Relaxed structures from a DFT study of Sn on Si's site next to interstitial H in SiO2 (P3221)

They can include metastable forms, forms that only their symmetry keeps from distorting, and reference structures, such as a clean host or a free molecule. Many lattices were held, and may come from another functional. Learned potentials proposed many of the starting structures, and made any amorphous part.

A supercell with the defect (1 H, 96 O, 47 Si and 1 Sn atoms, charge -1), relaxed in r2SCAN:
145
Lattice="-12.2981 4.2602 0 -2.4596 -12.7805 0 7.3788 4.2602 10.8321" pbc="T T T"
Si -6.103 -10.494 0.012
Si -8.672 -6.285 0.02
Si -1.196 -1.958 0.056
O -4.652 -10.24 0.645
O -2.266 -5.981 0.55
O -7.059 2.574 0.619
O -7.239 -6.125 0.74
O -9.614 -1.772 0.687
O -4.692 -1.771 0.664
O -12.042 2.471 0.721
O -12.102 -2.619 0.879
O -9.791 -6.732 1.076
O -7.145 -2.545 1.101
O -9.51 1.838 1.089
O -4.708 -6.723 1.152
O -2.231 -2.475 1.191
O -4.65 1.763 1.168
O -2.411 -11.628 1.313
H -1.514 -11.207 1.321
O -12.455 -6.25 1.326
Si -1.2 -6.538 1.63
Si -3.721 -10.894 1.811
Si -6.154 -6.583 1.842
Si -8.578 -2.307 1.801
Si -3.704 -2.313 1.828
Si -10.944 1.992 1.795
Si -6.109 2.012 1.798
Si -11.092 -6.653 2.035
O -1.723 -7.863 2.352
O -9.085 -3.7 2.437
O -4.225 -3.73 2.408
O -11.323 0.532 2.377
O -6.673 0.623 2.398
O -6.57 -7.993 2.506
O -2.153 0.703 2.462
O -8.81 4.663 2.702
O -0.982 -5.411 2.771
O -3.48 -9.745 2.94
O -6.097 -5.468 3.011
O -8.467 -1.2 2.974
O 1.426 -1.223 3.027
O -6.037 3.086 3.008
O -3.696 -1.282 3.076
O -10.791 -5.568 3.199
Si -2.571 -8.561 3.523
Si -0.05 -4.308 3.477
Si -5.123 -4.334 3.615
Si -7.539 -0.035 3.594
Si -7.53 -8.585 3.668
Si -9.927 -4.314 3.679
Si -2.803 -0.077 3.685
Si -9.94 4.148 3.732
O -0.958 -3.101 4.036
O -3.529 -7.468 4.239
O -8.414 -7.388 4.299
O -10.908 -3.178 4.268
O -6.046 -3.191 4.279
O -8.475 1.084 4.286
O 1.451 1.108 4.273
O -3.747 0.936 4.512
O -1.524 -9.113 4.629
O -4.143 -4.963 4.74
O 0.781 -4.932 4.714
O -1.665 -0.662 4.686
O -6.552 -0.649 4.714
O -8.916 -4.827 4.833
O -4.17 3.528 4.83
O -9.143 3.533 4.992
Si -1.078 -2.053 5.259
Si 1.419 2.313 5.349
Si -3.589 -6.336 5.388
Si 1.333 -6.284 5.396
Si -8.443 -6.244 5.445
Si -6.06 -2.025 5.402
Si -8.549 2.135 5.512
Si -3.672 2.169 5.547
O -2.118 -6.073 6.001
O -6.969 -6.02 6.045
O -9.496 -1.783 6.002
O -4.571 -1.823 5.977
O 0.349 -1.801 5.975
O 2.873 2.534 6.014
O -7.084 2.386 6.129
O -2.165 2.403 6.072
O -2.092 -2.697 6.335
O 0.394 1.941 6.534
O -4.557 -6.844 6.581
O 0.35 -6.733 6.596
O -7.054 -2.42 6.609
O -6.988 6.056 6.622
O 2.748 -2.674 6.653
O -4.624 1.79 6.792
Si -3.48 -2.321 7.061
Si -5.999 -6.523 7.237
Si -1.129 -6.523 7.2
Si 1.287 -2.274 7.213
Si -8.527 -2.208 7.234
Si 3.829 2.039 7.22
Si -1.06 2.063 7.202
Si -6.117 1.989 7.364
O -3.983 -3.647 7.812
O -1.613 -7.914 7.854
O -9.028 -3.595 7.894
O 0.678 -3.591 7.898
O -1.35 0.647 7.896
O 3.277 0.667 7.865
O -4.16 4.911 7.874
O -3.219 -1.061 8.033
O -6.639 0.641 8.064
O 3.691 -5.298 8.334
O 1.368 -1.073 8.295
O -1.098 3.213 8.34
O -5.895 -5.386 8.363
O -1.129 -5.407 8.367
O -6.093 3.197 8.438
O 3.857 3.165 8.376
Si -2.441 0.04 8.915
Si 2.318 -8.469 9.046
Si -0.234 -4.253 9.048
Si -5.035 -4.144 8.969
Si 2.263 0.081 8.98
Si -5.107 4.322 9.041
Si -0.148 4.329 9.01
Si 4.542 -4.181 9.137
O -5.947 -2.953 9.463
O 3.563 -2.942 9.541
O -3.346 1.279 9.452
O 1.317 1.254 9.563
O -1.054 5.524 9.597
O 1.343 -7.34 9.662
O -1.207 -3.139 9.686
O -6.028 5.463 9.702
O 0.711 -4.857 10.211
O -4.105 -4.753 10.168
Sn -5.158 -1.197 10.246
O -1.665 -0.607 10.175
O 3.096 -0.496 10.241
O -4.14 3.685 10.172
O 0.715 3.701 10.228
O 5.662 3.678 10.238
O 5.248 -4.718 10.453
Si -3.607 2.264 10.711
Si 3.623 -1.922 10.794
Si 1.243 2.289 10.806
Si -1.134 6.638 10.774
